Relaxed crystal structures

BaCaSn2O6 (Pmc21), relaxed in HSE06:
{"group": "Pmc2_1", "cell": {"a": 8.116, "b": 5.701, "c": 5.746}, "sites": [["Ca", "2a", 0, 0.7505, 0.05], ["Ba", "2b", 0.5, 0.7573, 0.9874], ["Sn", "4c", 0.2418, 0.7509, 0.5071], ["O", "2a", 0, 0.8355, 0.4741], ["O", "2b", 0.5, 0.7046, 0.5074], ["O", "4c", 0.2007, 0.4661, 0.2891], ["O", "4c", 0.2696, 0.0349, 0.7209]]}

Ba2AlSbO6 (Fm-3m), relaxed in HSE06:
{"group": "Fm-3m", "cell": {"a": 7.949}, "sites": [["Ba", "8c", 0.25, 0.25, 0.25], ["Al", "4a", 0, 0, 0], ["Sb", "4b", 0.5, 0.5, 0.5], ["O", "24e", 0.2482, 0, 0]]}

Ba4TiSn3O12 (Im-3m), relaxed in HSE06:
{"group": "Im-3m", "cell": {"a": 8.171}, "sites": [["Ba", "8c", 0.25, 0.25, 0.25], ["Ti", "2a", 0, 0, 0], ["Sn", "6b", 0, 0.5, 0.5], ["O", "12d", 0.25, 0, 0.5], ["O", "12e", 0.2435, 0, 0]]}

Ba7TiSn6O21 (R-3), relaxed in HSE06:
{"group": "R-3", "cell": {"a": 15.342, "c": 7.102}, "sites": [["Ba", "3b", 0, 0, 0.5], ["Ba", "18f", 0.2368, 0.1894, 0.834], ["Ti", "3a", 0, 0, 0], ["Sn", "18f", 0.2368, 0.1897, 0.3312], ["O", "18f", 0.1156, 0.0923, 0.1611], ["O", "18f", 0.3575, 0.285, 0.4984], ["O", "18f", 0.5958, 0.4754, 0.8328], ["O", "9d", 0.5, 0, 0.5]]}

Ba7HfSn6O21 (R-3), relaxed in HSE06:
{"group": "R-3", "cell": {"a": 15.448, "c": 7.151}, "sites": [["Ba", "3b", 0, 0, 0.5], ["Ba", "18f", 0.2396, 0.1916, 0.8323], ["Hf", "3a", 0, 0, 0], ["Sn", "18f", 0.2381, 0.1903, 0.3331], ["O", "18f", 0.1198, 0.0957, 0.1677], ["O", "18f", 0.3568, 0.2856, 0.4995], ["O", "18f", 0.5952, 0.4763, 0.8337], ["O", "9d", 0.5, 0, 0.5]]}

Ba7HfSn6O21 (R-3m), relaxed in HSE06:
{"group": "R-3m", "cell": {"a": 5.839, "c": 50.065}, "sites": [["Hf", "3a", 0, 0, 0], ["Sn", "6c", 0, 0, 0.143], ["Sn", "6c", 0, 0, 0.2856], ["Sn", "6c", 0, 0, 0.4287], ["Ba", "6c", 0, 0, 0.0719], ["Ba", "6c", 0, 0, 0.2142], ["Ba", "6c", 0, 0, 0.3577], ["Ba", "3b", 0, 0, 0.5], ["O", "18h", 0.8326, 0.1674, 0.024], ["O", "18h", 0.8332, 0.1668, 0.4525], ["O", "18h", 0.8337, 0.1663, 0.5951], ["O", "9d", 0.5, 0, 0.5]]}

Ba7HfSn6O21 (P4/mmm), relaxed in HSE06:
{"group": "P4/mmm", "cell": {"a": 4.133, "c": 28.854}, "sites": [["Hf", "1a", 0, 0, 0], ["Sn", "2g", 0, 0, 0.1435], ["Sn", "2g", 0, 0, 0.2862], ["Sn", "2g", 0, 0, 0.4287], ["Ba", "2h", 0.5, 0.5, 0.0728], ["Ba", "2h", 0.5, 0.5, 0.2149], ["Ba", "2h", 0.5, 0.5, 0.3574], ["Ba", "1d", 0.5, 0.5, 0.5], ["O", "2f", 0, 0.5, 0], ["O", "4i", 0, 0.5, 0.1435], ["O", "4i", 0, 0.5, 0.2861], ["O", "4i", 0, 0.5, 0.4287], ["O", "2g", 0, 0, 0.0724], ["O", "2g", 0, 0, 0.2149], ["O", "2g", 0, 0, 0.3574], ["O", "1b", 0, 0, 0.5]]}
